Relaxed structures from a DFT study of the aqueous cleavage of the Si-F bond of Si(SiH3)3-F (a cluster model of silicon after a halogen's etch) by water (helped by H3PO4); 3 further explicit waters

They can include metastable forms and fragments. Learned potentials proposed many of the starting structures.

The reactants' complex (1 F, 20 H, 8 O, 1 P and 4 Si atoms, singlet), relaxed in B3LYP-D4 in a continuum of water:
34
pbc="F F F"
Si 3.054 -0.287 -1.046
Si 3.069 -1.647 0.867
Si 2.221 -0.577 2.776
Si 2.235 -3.813 0.52
F 4.698 -1.871 1.201
O 0.089 2.861 0.168
O -0.917 0.634 0.937
P -0.667 -0.642 0.06
O -1.92 -1.552 0.357
O -0.694 -0.198 -1.444
O 0.575 -1.394 0.359
O -1.98 3.758 -1.422
O -4.196 -0.244 -0.08
O -2.771 1.167 -2.059
H 2.41 -0.97 -2.198
H 4.448 0.056 -1.448
H 2.337 0.989 -0.791
H 1.74 0.79 2.451
H 3.291 -0.44 3.806
H 1.104 -1.342 3.387
H 1.176 -4.152 1.505
H 3.328 -4.817 0.676
H 1.682 -3.969 -0.85
H -0.588 3.241 -0.442
H -0.474 1.506 0.627
H -4.528 0.225 0.703
H -2.806 -1.101 0.221
H -1.51 0.364 -1.724
H -2.603 4.321 -0.934
H -1.75 4.268 -2.215
H -4.941 -0.787 -0.387
H 0.874 2.701 -0.38
H -2.587 2.102 -1.813
H -3.398 0.823 -1.386

The products' complex (1 F, 20 H, 8 O, 1 P and 4 Si atoms, singlet), relaxed in B3LYP-D4 in a continuum of water:
34
pbc="F F F"
Si -1.477 -2.102 -0.358
Si 0.508 -1.805 0.876
Si 1.927 -3.641 0.481
Si 0.007 -1.643 3.165
F 0.206 0.991 -3.143
O 2.307 -0.325 -1.966
O -2.139 2.828 0.627
P -0.858 2.394 -0.145
O 0.162 1.871 0.92
O -1.122 1.362 -1.209
O -0.343 3.752 -0.715
O 1.336 3.488 -2.658
O -3.211 1.033 2.13
O 1.289 -0.372 0.457
H -1.942 -3.502 -0.161
H -1.238 -1.885 -1.809
H -2.562 -1.191 0.092
H 2.218 -3.79 -0.969
H 1.26 -4.881 0.96
H 3.215 -3.479 1.207
H -0.75 -2.852 3.582
H 1.247 -1.546 3.981
H -0.829 -0.442 3.435
H 3.109 0.215 -2.039
H 1.628 0.15 -2.491
H -2.558 2.114 1.227
H 1.051 2.637 -3.05
H -0.388 1.146 -2.289
H 0.331 3.685 -1.483
H 1.218 4.148 -3.36
H -2.593 0.774 2.834
H -3.341 0.223 1.61
H 1.713 -0.333 -0.455
H 0.621 0.978 0.719
